Relaxed structures from a DFT study of interstitial C near the interface of SiO2 on the polar faces of 4H-SiC

They can include metastable forms and reference structures, such as a clean host or a free molecule. Learned potentials proposed many of the starting structures, and made any amorphous part.

A periodic cell (C92H8O63Si120, charge +1, net moment 1 μB), relaxed in r2SCAN:
283
Lattice="11.0972 0 0 -0.4268 11.089 0 -0.8096 0.6209 25.9901" pbc="T T T"
C 4.054 4.65 0.499
C 4.922 1.65 0.645
C 3.152 7.634 0.6
C 7.953 1.056 0.726
C 0.968 5.315 0.721
C 6.15 6.876 0.689
C 8.267 9.043 0.692
C 10.841 0.127 0.755
C 1.878 2.393 0.754
C 10.008 3.067 0.769
C 7.025 3.902 0.769
C 9.176 6.081 0.803
C 0.173 8.301 0.794
C 5.295 9.829 0.771
C 2.31 10.572 0.754
Si 3.615 2.907 1.239
Si 2.745 5.865 1.174
Si 6.59 2.187 1.346
Si 5.737 5.144 1.297
Si 7.848 7.336 1.346
Si 4.869 8.099 1.324
Si 1.884 8.832 1.338
Si 7.025 10.335 1.269
Si 1.45 0.673 1.38
Si 0.599 3.59 1.379
Si 8.73 4.33 1.385
Si -0.233 6.597 1.433
Si 9.973 9.514 1.375
Si 4.027 11.054 1.363
Si 9.624 1.379 1.489
C 2.746 5.853 3.119
C 6.588 2.159 3.229
C 3.614 2.908 3.159
C 5.722 5.12 3.189
C 7.869 7.327 3.225
C 4.869 8.08 3.205
C 1.899 8.812 3.223
C 7.027 10.321 3.185
C 4.029 11.045 3.236
C 1.462 0.677 3.255
C 9.596 1.398 3.322
C 0.613 3.619 3.253
C 8.73 4.365 3.255
C -0.228 6.58 3.282
C 9.994 9.53 3.252
Si 5.304 3.394 3.843
Si 2.334 4.134 3.821
Si 4.443 6.349 3.823
Si 6.585 8.579 3.833
Si 6.165 0.437 3.861
Si 3.178 1.186 3.857
Si 0.204 1.904 3.919
Si 8.293 2.641 3.889
Si 10.439 4.852 3.891
Si 7.434 5.602 3.853
Si 1.49 7.08 3.85
Si 9.575 7.813 3.887
Si 3.6 9.315 3.863
Si 0.613 10.034 3.879
Si 8.72 10.76 3.896
C 5.308 3.385 5.741
C 2.338 4.13 5.731
C 7.438 5.6 5.742
C 4.449 6.348 5.725
C 1.489 7.077 5.744
C 6.585 8.569 5.731
C 6.165 0.422 5.751
C 3.18 1.177 5.757
C 0.196 1.902 5.791
C 8.292 2.636 5.767
C 10.438 4.854 5.767
C 9.58 7.812 5.767
C 3.603 9.308 5.756
C 0.618 10.034 5.771
C 8.72 10.76 5.775
Si 1.477 0.673 6.406
Si 9.575 1.4 6.389
Si 6.581 2.142 6.38
Si 3.608 2.897 6.39
Si 0.636 3.633 6.385
Si 8.724 4.365 6.376
Si 5.725 5.115 6.364
Si 2.758 5.848 6.385
Si -0.221 6.582 6.375
Si 7.86 7.331 6.365
Si 4.88 8.071 6.373
Si 1.904 8.802 6.393
Si 10.007 9.536 6.401
Si 7.011 10.281 6.396
Si 4.032 11.03 6.393
C 5.723 5.113 8.247
C 7.859 7.333 8.239
C 1.476 0.672 8.295
C 9.575 1.394 8.26
C 6.578 2.129 8.262
C 3.61 2.888 8.289
C 0.642 3.63 8.263
C 8.728 4.359 8.252
C 2.756 5.843 8.284
C -0.215 6.583 8.251
C 4.883 8.065 8.268
C 1.905 8.798 8.283
C 10.009 9.537 8.284
C 7.011 10.281 8.287
C 4.031 11.023 8.289
Si 6.99 3.86 8.844
Si 9.16 6.116 8.835
Si 7.872 0.919 8.919
Si 4.879 1.653 8.945
Si 1.907 2.402 8.934
Si 10.038 3.108 8.859
Si 4.03 4.61 8.926
Si 1.05 5.347 8.92
Si 6.161 6.833 8.896
Si 3.186 7.566 8.925
Si 0.196 8.302 8.908
Si 8.295 9.046 8.906
Si 5.305 9.785 8.927
Si 2.328 10.524 8.923
Si -0.666 11.268 8.915
C 10.051 3.094 10.721
C 6.983 3.847 10.696
C 9.161 6.118 10.684
C 7.877 0.92 10.83
C 1.905 2.407 10.843
C 4.035 4.606 10.836
C 1.05 5.34 10.834
C 6.164 6.828 10.795
C 3.191 7.563 10.834
C 0.193 8.293 10.8
C 8.296 9.041 10.8
C 5.307 9.781 10.832
C 2.324 10.521 10.813
C -0.669 11.272 10.808
C 4.877 1.648 10.877
Si 8.731 4.353 11.114
Si 1.47 0.672 11.425
Si 5.769 5.09 11.402
Si -0.259 6.559 11.412
Si 7.881 7.297 11.4
Si 1.895 8.794 11.432
Si 10.012 9.539 11.406
Si 7.022 10.274 11.442
Si 9.586 1.424 11.461
Si 6.604 2.16 11.458
Si 3.598 2.898 11.515
Si 0.603 3.619 11.476
Si 2.762 5.838 11.475
Si 4.9 8.058 11.476
Si 4.018 10.994 11.489
C 8.739 4.334 12.838
C 1.475 0.67 13.288
C 5.814 5.074 13.284
C -0.286 6.529 13.318
C 7.9 7.266 13.3
C 1.878 8.787 13.31
C 10.014 9.552 13.277
C 7.026 10.268 13.327
C 9.583 1.449 13.442
C 6.619 2.167 13.393
C 0.565 3.62 13.442
C 2.781 5.849 13.39
C 4.918 8.049 13.426
C 4.017 10.972 13.415
C 3.581 2.913 13.487
Si 7.635 5.433 13.811
Si 8.354 2.874 13.895
Si 10.192 4.789 13.871
Si 4.556 6.292 13.942
Si 1.419 7.065 13.921
Si 9.595 7.81 13.866
Si 0.615 10.033 13.897
Si 8.729 10.775 13.936
Si 6.176 0.41 13.955
Si 3.163 1.137 13.985
Si 0.221 1.864 14.018
Si 5.349 3.402 13.972
Si 6.664 8.522 13.979
Si 2.246 4.186 14.081
Si 3.553 9.207 14.053
C 8.713 4.406 15.162
H 1.263 7.136 15.371
O 9.541 7.948 15.501
O 0.668 10.183 15.548
O 2.954 1.007 15.622
O 5.527 3.609 15.607
O 4.802 6.156 15.577
O 6.994 8.567 15.617
O 8.736 10.528 15.575
O 5.672 11.444 15.572
O 0.415 1.63 15.688
O 2.002 4.457 15.718
O 3.314 8.925 15.678
Si 8.493 9.017 16.142
Si 1.525 0.514 16.234
H 8.691 4.449 16.246
Si 5.213 4.901 16.526
Si 6.306 0.703 17.111
Si 2.436 5.106 17.146
Si 3.078 8.228 17.136
H 10.423 1.615 17.183
O 7.527 1.759 17.23
O 2.453 6.722 17.154
O 3.922 4.554 17.437
O 4.982 1.426 17.701
O 6.311 5.256 17.661
O 8.772 8.991 17.716
O 4.548 8.185 17.805
O 1.187 11.449 17.841
O 6.147 10.388 17.892
O 10.028 1.48 18.058
O 2.075 9.059 18.115
Si 8.616 2.179 18.343
O 8.803 3.801 18.413
O 1.607 4.557 18.448
Si 5.606 9.054 18.645
O 8.984 6.506 18.673
Si 8.413 8.003 18.934
Si 1.479 10.301 18.968
Si 4.613 2.151 19.09
O 3.01 2.398 19.104
O 6.803 8.046 19.058
Si 5.92 5.004 19.251
O 5.452 3.47 19.42
Si 8.752 5.079 19.405
Si 1.969 3.485 19.621
O 8.031 1.635 19.756
H 4.91 5.929 19.759
O 0.092 10.021 19.76
O 4.887 9.528 20.003
O 7.295 5.155 20.105
O 0.561 2.903 20.183
O 2.528 10.641 20.181
O 5.012 1.128 20.262
O 9.083 8.576 20.287
O 9.906 4.891 20.536
Si 4.084 10.745 20.67
Si 9.998 9.795 20.822
O 2.696 4.118 20.991
O 1.648 6.324 21.103
Si 8.565 1.284 21.231
Si -0.496 3.593 21.209
O 9.107 11.084 21.154
C 0.902 7.255 21.274
O 9.498 2.543 21.695
O 7.297 1.031 22.21
Si 1.917 4.877 22.161
O 4.514 10.681 22.231
O -0.514 9.292 22.272
O 0.455 4.252 22.407
Si -0.003 7.895 22.832
Si 5.6 11.559 23.072
O 9.956 6.81 23.176
O 2.571 5.533 23.45
O 5.192 1.593 23.843
O 1.185 7.94 23.908
O 8.861 4.47 24.075
O 4.052 3.712 24.202
O 3.927 8.177 24.244
O 9.765 2.048 24.298
O 5.089 6.001 24.303
O 6.67 8.271 24.268
O 2.369 10.136 24.32
O 8.699 10.397 24.324
O 6.159 10.682 24.292
O -0.01 11.251 24.335
O 2.597 1.605 24.362
Si 9.59 5.883 24.477
Si 3.701 5.194 24.634
Si 4.05 2.22 24.763
Si 5.324 7.53 24.817
Si 2.449 8.587 24.752
Si 7.305 9.698 24.834
Si 1.485 11.339 24.91
Si 9.622 11.644 24.886
Si 8.797 3.132 25.037
O 7.443 2.155 25.312
O -0.076 5.724 25.262
O 8.542 6.773 25.337
H 0.988 3.02 25.649
H 6.254 4.507 25.665
H -0.667 8.886 25.689
H 4.457 10.468 25.669

A periodic cell (C92H8O63Si120, charge +2), relaxed in r2SCAN:
283
Lattice="11.0972 0 0 -0.4268 11.089 0 -0.8096 0.6209 25.9901" pbc="T T T"
C 4.052 4.652 0.497
C 4.92 1.652 0.639
C 3.15 7.634 0.596
C 7.952 1.057 0.722
C 0.966 5.316 0.716
C 6.148 6.877 0.685
C 8.265 9.044 0.69
C 10.839 0.128 0.752
C 1.877 2.394 0.75
C 10.005 3.069 0.764
C 7.024 3.903 0.767
C 9.174 6.081 0.801
C 0.171 8.303 0.792
C 5.292 9.83 0.768
C 2.309 10.573 0.75
Si 3.613 2.907 1.234
Si 2.743 5.867 1.17
Si 6.588 2.188 1.341
Si 5.736 5.146 1.294
Si 7.845 7.338 1.343
Si 4.868 8.1 1.319
Si 1.883 8.833 1.334
Si 7.023 10.337 1.264
Si 1.448 0.674 1.375
Si 0.596 3.591 1.374
Si 8.728 4.33 1.383
Si -0.235 6.598 1.429
Si 9.97 9.516 1.371
Si 4.024 11.056 1.357
Si 9.622 1.381 1.485
C 2.744 5.853 3.116
C 6.587 2.16 3.226
C 3.612 2.909 3.156
C 5.721 5.121 3.187
C 7.868 7.328 3.223
C 4.867 8.08 3.202
C 1.898 8.813 3.22
C 7.026 10.322 3.182
C 4.027 11.046 3.233
C 1.461 0.678 3.252
C 9.595 1.399 3.319
C 0.611 3.62 3.25
C 8.729 4.365 3.253
C -0.23 6.581 3.279
C 9.992 9.531 3.25
Si 5.303 3.395 3.838
Si 2.332 4.135 3.817
Si 7.432 5.603 3.849
Si 4.441 6.351 3.819
Si 1.489 7.082 3.846
Si 6.583 8.58 3.828
Si 6.163 0.438 3.856
Si 3.177 1.187 3.853
Si 0.202 1.905 3.915
Si 8.291 2.642 3.885
Si 10.437 4.853 3.887
Si 9.574 7.815 3.883
Si 3.599 9.316 3.859
Si 0.611 10.036 3.875
Si 8.718 10.762 3.892
C 6.165 0.421 5.749
C 5.308 3.385 5.739
C 2.338 4.13 5.729
C 7.437 5.6 5.741
C 4.449 6.348 5.723
C 1.489 7.078 5.742
C 6.584 8.569 5.729
C 3.18 1.178 5.755
C 0.197 1.903 5.79
C 8.292 2.636 5.766
C 10.438 4.854 5.765
C 9.58 7.812 5.765
C 3.603 9.308 5.753
C 0.618 10.034 5.769
C 8.72 10.76 5.774
Si 1.478 0.672 6.403
Si 9.575 1.4 6.386
Si 6.582 2.141 6.377
Si 3.609 2.896 6.387
Si 0.636 3.633 6.382
Si 8.724 4.364 6.372
Si 5.726 5.114 6.361
Si 2.759 5.848 6.383
Si -0.22 6.582 6.372
Si 7.861 7.33 6.361
Si 4.881 8.07 6.37
Si 1.905 8.802 6.389
Si 10.008 9.536 6.398
Si 7.011 10.281 6.394
Si 4.033 11.029 6.39
C 5.723 5.114 8.246
C -0.214 6.584 8.249
C 7.859 7.334 8.238
C 1.476 0.673 8.294
C 9.575 1.394 8.26
C 6.577 2.129 8.261
C 3.61 2.888 8.288
C 0.642 3.631 8.263
C 8.728 4.36 8.251
C 2.756 5.844 8.283
C 4.883 8.066 8.267
C 1.905 8.799 8.281
C 10.009 9.538 8.283
C 7.011 10.281 8.286
C 4.031 11.023 8.288
Si 6.991 3.858 8.844
Si 9.162 6.115 8.834
Si 7.873 0.918 8.921
Si 4.881 1.652 8.947
Si 1.909 2.401 8.935
Si 10.039 3.108 8.86
Si 4.032 4.608 8.927
Si 1.053 5.347 8.922
Si 6.163 6.832 8.896
Si 3.188 7.565 8.926
Si 0.198 8.301 8.909
Si 8.297 9.046 8.907
Si 5.307 9.784 8.927
Si 2.33 10.523 8.924
Si -0.664 11.267 8.916
C 10.053 3.093 10.724
C 6.982 3.847 10.695
C 9.161 6.119 10.683
C 7.878 0.921 10.831
C 1.906 2.408 10.844
C 4.035 4.607 10.836
C 1.051 5.341 10.835
C 6.164 6.829 10.794
C 3.192 7.564 10.834
C 0.193 8.293 10.8
C 8.296 9.042 10.799
C 5.307 9.782 10.832
C 2.324 10.522 10.813
C -0.669 11.273 10.809
C 4.877 1.649 10.877
Si 8.727 4.358 11.116
Si 1.468 0.675 11.43
Si 5.767 5.093 11.405
Si -0.261 6.562 11.416
Si 7.879 7.3 11.403
Si 1.894 8.797 11.437
Si 10.01 9.542 11.41
Si 7.02 10.276 11.447
Si 9.584 1.426 11.469
Si 6.603 2.162 11.463
Si 3.597 2.9 11.521
Si 0.602 3.622 11.483
Si 2.761 5.841 11.48
Si 4.899 8.06 11.481
Si 4.017 10.996 11.494
C 8.745 4.329 12.839
C 1.477 0.67 13.289
C 5.818 5.072 13.284
C -0.283 6.528 13.319
C 7.903 7.264 13.3
C 1.88 8.786 13.312
C 10.016 9.551 13.279
C 7.028 10.267 13.329
C 9.585 1.447 13.445
C 6.621 2.166 13.395
C 0.568 3.619 13.444
C 2.784 5.849 13.393
C 4.921 8.048 13.427
C 4.019 10.971 13.416
C 3.583 2.913 13.489
Si 7.637 5.433 13.816
Si 8.354 2.874 13.902
Si 10.193 4.79 13.877
Si 4.558 6.292 13.949
Si 1.42 7.066 13.927
Si 9.596 7.81 13.871
Si 0.616 10.034 13.903
Si 8.73 10.774 13.944
Si 6.176 0.41 13.961
Si 3.164 1.138 13.991
Si 0.222 1.864 14.027
Si 5.351 3.403 13.979
Si 6.665 8.522 13.985
Si 2.248 4.187 14.088
Si 3.555 9.207 14.059
C 8.712 4.409 15.164
H 1.262 7.136 15.376
O 9.542 7.948 15.503
O 2.955 1.007 15.626
O 5.532 3.611 15.61
O 4.809 6.156 15.58
O 6.997 8.566 15.619
O 0.67 10.184 15.551
O 8.739 10.526 15.579
O 5.673 11.442 15.576
O 0.418 1.63 15.691
O 2.001 4.459 15.72
O 3.316 8.924 15.679
Si 8.495 9.016 16.15
Si 1.528 0.514 16.241
H 8.69 4.452 16.247
Si 5.218 4.901 16.534
Si 6.313 0.702 17.116
Si 2.438 5.109 17.149
Si 3.084 8.229 17.141
H 10.428 1.605 17.204
O 7.536 1.758 17.223
O 2.456 6.724 17.153
O 3.922 4.553 17.437
O 4.991 1.428 17.704
O 6.315 5.255 17.666
O 8.777 8.988 17.722
O 4.554 8.186 17.805
O 1.188 11.45 17.846
O 6.155 10.387 17.894
O 10.028 1.468 18.075
O 2.08 9.06 18.117
Si 8.617 2.177 18.346
O 8.816 3.798 18.412
O 1.608 4.561 18.452
Si 5.611 9.054 18.649
O 8.991 6.503 18.674
Si 8.416 7.997 18.939
Si 1.483 10.301 18.971
Si 4.621 2.151 19.094
O 3.016 2.398 19.103
O 6.807 8.043 19.061
Si 5.929 5.005 19.259
O 5.453 3.473 19.425
Si 8.762 5.075 19.406
Si 1.971 3.481 19.615
O 8.018 1.641 19.755
H 4.921 5.933 19.768
O 0.097 10.01 19.761
O 4.889 9.528 20.005
O 7.307 5.149 20.109
O 0.571 2.897 20.187
O 2.53 10.641 20.185
O 5.013 1.127 20.267
O 9.088 8.567 20.294
O 9.92 4.888 20.538
Si 4.085 10.745 20.674
Si 9.994 9.797 20.815
O 2.702 4.127 20.987
O 1.611 6.339 21.089
O 9.1 11.083 21.138
Si 8.557 1.282 21.226
Si -0.496 3.582 21.206
C 0.859 7.23 21.271
O 9.497 2.537 21.691
O 7.297 1.029 22.212
Si 1.929 4.822 22.19
O 4.511 10.681 22.236
O -0.515 9.309 22.273
O 0.457 4.233 22.415
Si -0.028 7.92 22.855
Si 5.597 11.561 23.073
O 9.945 6.819 23.176
O 2.567 5.546 23.445
O 5.193 1.603 23.839
O 1.184 7.938 23.899
O 8.862 4.468 24.067
O 4.023 3.713 24.189
O 3.925 8.169 24.238
O 9.765 2.048 24.294
O 5.091 5.997 24.301
O 6.669 8.273 24.264
O 2.367 10.133 24.315
O 8.696 10.395 24.32
O 6.154 10.687 24.297
O -0.013 11.245 24.333
O 2.593 1.602 24.356
Si 9.583 5.88 24.477
Si 3.701 5.198 24.635
Si 2.452 8.587 24.748
Si 4.045 2.22 24.757
Si 5.325 7.529 24.812
Si 7.301 9.7 24.83
Si 1.482 11.337 24.906
Si 9.619 11.643 24.881
Si 8.796 3.131 25.031
O 7.443 2.153 25.31
O -0.08 5.731 25.257
O 8.533 6.767 25.335
H 0.986 3.019 25.645
H 6.255 4.509 25.662
H -0.671 8.889 25.687
H 4.456 10.469 25.666

A periodic cell (C92H8O63Si120, charge +2), relaxed in r2SCAN:
283
Lattice="11.0972 0 0 -0.4268 11.089 0 -0.8096 0.6209 25.9901" pbc="T T T"
C 4.058 4.639 0.501
C 4.925 1.64 0.64
C 3.164 7.628 0.609
C 10.846 0.116 0.749
C 7.958 1.046 0.719
C 1.882 2.386 0.749
C 0.97 5.303 0.712
C 6.156 6.866 0.688
C 8.272 9.032 0.688
C 2.313 10.564 0.747
C 10.01 3.055 0.767
C 7.028 3.892 0.765
C 9.183 6.069 0.796
C 0.18 8.293 0.791
C 5.298 9.82 0.77
Si 3.62 2.901 1.229
Si 2.751 5.859 1.164
Si 6.589 2.179 1.336
Si 5.737 5.135 1.288
Si 7.849 7.33 1.339
Si 4.875 8.09 1.321
Si 1.892 8.825 1.331
Si 7.028 10.326 1.258
Si 1.453 0.665 1.368
Si 0.599 3.58 1.372
Si 8.733 4.319 1.377
Si -0.229 6.592 1.426
Si 9.976 9.506 1.365
Si 4.028 11.047 1.352
Si 9.628 1.369 1.482
C 2.748 5.845 3.117
C 6.593 2.152 3.224
C 3.617 2.9 3.156
C 5.727 5.113 3.187
C 7.875 7.32 3.222
C 4.875 8.073 3.205
C 1.903 8.807 3.221
C 9.998 9.523 3.248
C 7.032 10.314 3.18
C 4.032 11.038 3.232
C 1.466 0.671 3.25
C 9.6 1.391 3.319
C 0.616 3.612 3.251
C 8.734 4.358 3.25
C -0.223 6.573 3.277
Si 3.181 1.181 3.85
Si 5.306 3.389 3.835
Si 2.337 4.129 3.815
Si 7.436 5.597 3.846
Si 4.446 6.344 3.817
Si 1.495 7.076 3.844
Si 6.588 8.574 3.827
Si 6.167 0.431 3.853
Si 0.207 1.898 3.912
Si 8.295 2.635 3.881
Si 10.441 4.846 3.883
Si 9.578 7.809 3.881
Si 3.603 9.31 3.857
Si 0.616 10.03 3.872
Si 8.723 10.755 3.889
C 6.169 0.416 5.747
C 5.312 3.38 5.737
C 2.342 4.125 5.729
C 7.442 5.595 5.739
C 4.453 6.343 5.722
C 1.493 7.074 5.741
C 6.59 8.565 5.728
C 3.183 1.172 5.754
C 0.2 1.898 5.788
C 8.296 2.632 5.763
C 10.442 4.85 5.763
C 9.585 7.807 5.763
C 3.607 9.303 5.753
C 0.622 10.03 5.768
C 8.724 10.755 5.772
Si 1.483 0.667 6.401
Si 9.58 1.395 6.384
Si 6.587 2.136 6.375
Si 3.613 2.891 6.384
Si 0.64 3.628 6.38
Si 8.728 4.36 6.37
Si 5.731 5.109 6.358
Si 2.763 5.843 6.38
Si -0.215 6.577 6.37
Si 7.866 7.326 6.36
Si 4.886 8.065 6.368
Si 1.909 8.797 6.387
Si 10.013 9.531 6.396
Si 7.016 10.276 6.393
Si 4.038 11.024 6.388
C 8.73 4.359 8.248
C 5.726 5.113 8.243
C -0.212 6.583 8.247
C 7.861 7.334 8.236
C 1.479 0.672 8.291
C 9.576 1.393 8.259
C 6.58 2.127 8.259
C 3.613 2.887 8.285
C 0.644 3.63 8.261
C 2.759 5.843 8.279
C 4.886 8.065 8.264
C 1.907 8.798 8.279
C 10.011 9.537 8.281
C 7.014 10.28 8.285
C 4.034 11.022 8.286
Si 6.994 3.856 8.843
Si 9.165 6.114 8.832
Si 7.876 0.916 8.922
Si 4.884 1.65 8.945
Si 1.912 2.4 8.932
Si 10.041 3.106 8.859
Si 4.035 4.607 8.925
Si 1.056 5.346 8.919
Si 6.166 6.83 8.894
Si 3.191 7.565 8.923
Si 0.201 8.3 8.908
Si 8.299 9.045 8.908
Si 5.31 9.782 8.927
Si 2.334 10.522 8.921
Si -0.661 11.265 8.915
C 10.053 3.095 10.722
C 6.983 3.849 10.693
C 9.162 6.121 10.681
C 7.878 0.923 10.83
C 1.907 2.411 10.837
C 4.037 4.61 10.831
C 1.052 5.344 10.829
C 6.166 6.83 10.79
C 3.193 7.568 10.829
C 0.193 8.296 10.796
C 8.296 9.045 10.801
C 5.309 9.784 10.83
C 2.326 10.524 10.808
C -0.668 11.276 10.805
C 4.879 1.651 10.873
Si 8.725 4.362 11.116
Si 1.469 0.679 11.427
Si 5.767 5.097 11.406
Si -0.261 6.565 11.416
Si 7.878 7.303 11.405
Si 1.893 8.802 11.435
Si 10.01 9.546 11.412
Si 9.583 1.429 11.472
Si 6.603 2.166 11.467
Si 3.598 2.905 11.519
Si 0.602 3.626 11.479
Si 2.762 5.847 11.476
Si 4.899 8.063 11.481
Si 7.018 10.281 11.453
Si 4.018 11 11.494
C 8.746 4.331 12.839
C 1.478 0.676 13.28
C 5.819 5.076 13.283
C -0.284 6.532 13.315
C 7.904 7.267 13.298
C 1.879 8.793 13.306
C 10.018 9.556 13.278
C 7.024 10.275 13.335
C 9.586 1.45 13.443
C 6.621 2.173 13.396
C 0.568 3.624 13.428
C 2.786 5.857 13.38
C 4.922 8.052 13.419
C 4.019 10.976 13.41
C 3.584 2.919 13.478
Si 7.636 5.437 13.821
Si 8.354 2.879 13.906
Si 10.194 4.794 13.877
Si 4.557 6.298 13.949
Si 1.42 7.073 13.922
Si 9.596 7.816 13.872
Si 0.617 10.044 13.906
Si 8.729 10.778 13.95
Si 6.17 0.421 13.977
Si 3.164 1.146 13.985
Si 0.225 1.872 14.02
Si 5.348 3.411 13.985
Si 6.663 8.527 13.986
Si 2.246 4.196 14.075
Si 3.555 9.213 14.055
C 8.714 4.411 15.166
H 1.257 7.147 15.369
O 9.539 7.951 15.5
O 0.671 10.208 15.549
O 6.064 0.4 15.588
O 2.959 1.022 15.614
O 5.516 3.622 15.613
O 4.803 6.16 15.575
O 6.992 8.567 15.615
O 8.735 10.525 15.579
O 0.428 1.654 15.677
O 1.991 4.477 15.69
O 3.324 8.929 15.665
Si 1.532 0.539 16.245
Si 8.489 9.016 16.156
H 8.692 4.454 16.252
Si 5.194 4.909 16.547
Si 6.255 0.73 17.144
Si 2.404 5.127 17.13
O 2.441 6.742 17.119
Si 3.078 8.24 17.134
H 10.419 1.699 17.162
O 7.483 1.777 17.264
O 3.886 4.564 17.431
O 4.928 1.448 17.74
O 6.288 5.266 17.675
O 8.762 8.976 17.722
O 4.544 8.18 17.798
O 1.209 11.499 17.844
O 6.109 10.396 17.881
O 10.013 1.495 18.017
O 2.083 9.109 18.068
Si 8.601 2.162 18.368
O 1.521 4.562 18.371
O 8.763 3.784 18.478
Si 5.588 9.06 18.648
O 8.965 6.491 18.689
Si 8.398 7.99 18.947
Si 1.474 10.32 18.954
Si 4.578 2.188 19.138
O 6.787 8.055 19.057
O 2.993 2.51 19.214
Si 5.903 5.025 19.275
O 5.465 3.482 19.437
Si 8.731 5.078 19.454
Si 1.904 3.603 19.633
O 0.06 10.032 19.679
O 8.067 1.525 19.761
H 4.876 5.942 19.761
O 4.861 9.542 19.995
O 7.268 5.193 20.137
O 0.535 2.942 20.199
O 2.503 10.651 20.182
O 4.978 1.144 20.295
O 9.063 8.576 20.29
O 1.392 7.191 20.393
O 9.867 4.888 20.598
Si 4.057 10.75 20.676
Si 10.038 9.754 20.802
O 2.531 4.452 20.915
Si 8.593 1.216 21.248
O 9.171 11.036 21.239
Si -0.525 3.583 21.256
C 1.113 6.791 21.482
O 9.473 2.511 21.704
O 7.308 0.967 22.212
Si 1.741 5.07 22.178
O -0.346 9.174 22.158
O 4.497 10.662 22.236
O 0.403 4.195 22.485
Si 0.096 7.785 22.796
Si 5.597 11.527 23.067
O 9.973 6.793 23.181
O 2.527 5.524 23.504
O 5.204 1.57 23.846
O 1.174 7.915 23.986
O 8.843 4.462 24.082
O 4.079 3.705 24.208
O 9.765 2.035 24.298
O 5.082 5.991 24.304
O 3.939 8.181 24.252
O 6.685 8.245 24.271
O 2.381 10.125 24.323
O 8.705 10.377 24.319
O 6.152 10.654 24.299
O -0.007 11.231 24.326
O 2.6 1.597 24.361
Si 9.592 5.872 24.464
Si 3.688 5.181 24.618
Si 4.057 2.209 24.747
Si 5.327 7.516 24.808
Si 2.457 8.576 24.756
Si 7.311 9.678 24.822
Si 1.49 11.327 24.895
Si 9.626 11.628 24.871
Si 8.797 3.121 25.028
O 7.445 2.139 25.314
O -0.084 5.695 25.271
O 8.556 6.767 25.341
H 0.992 3.015 25.644
H 6.253 4.499 25.66
H -0.655 8.873 25.686
H 4.461 10.455 25.667
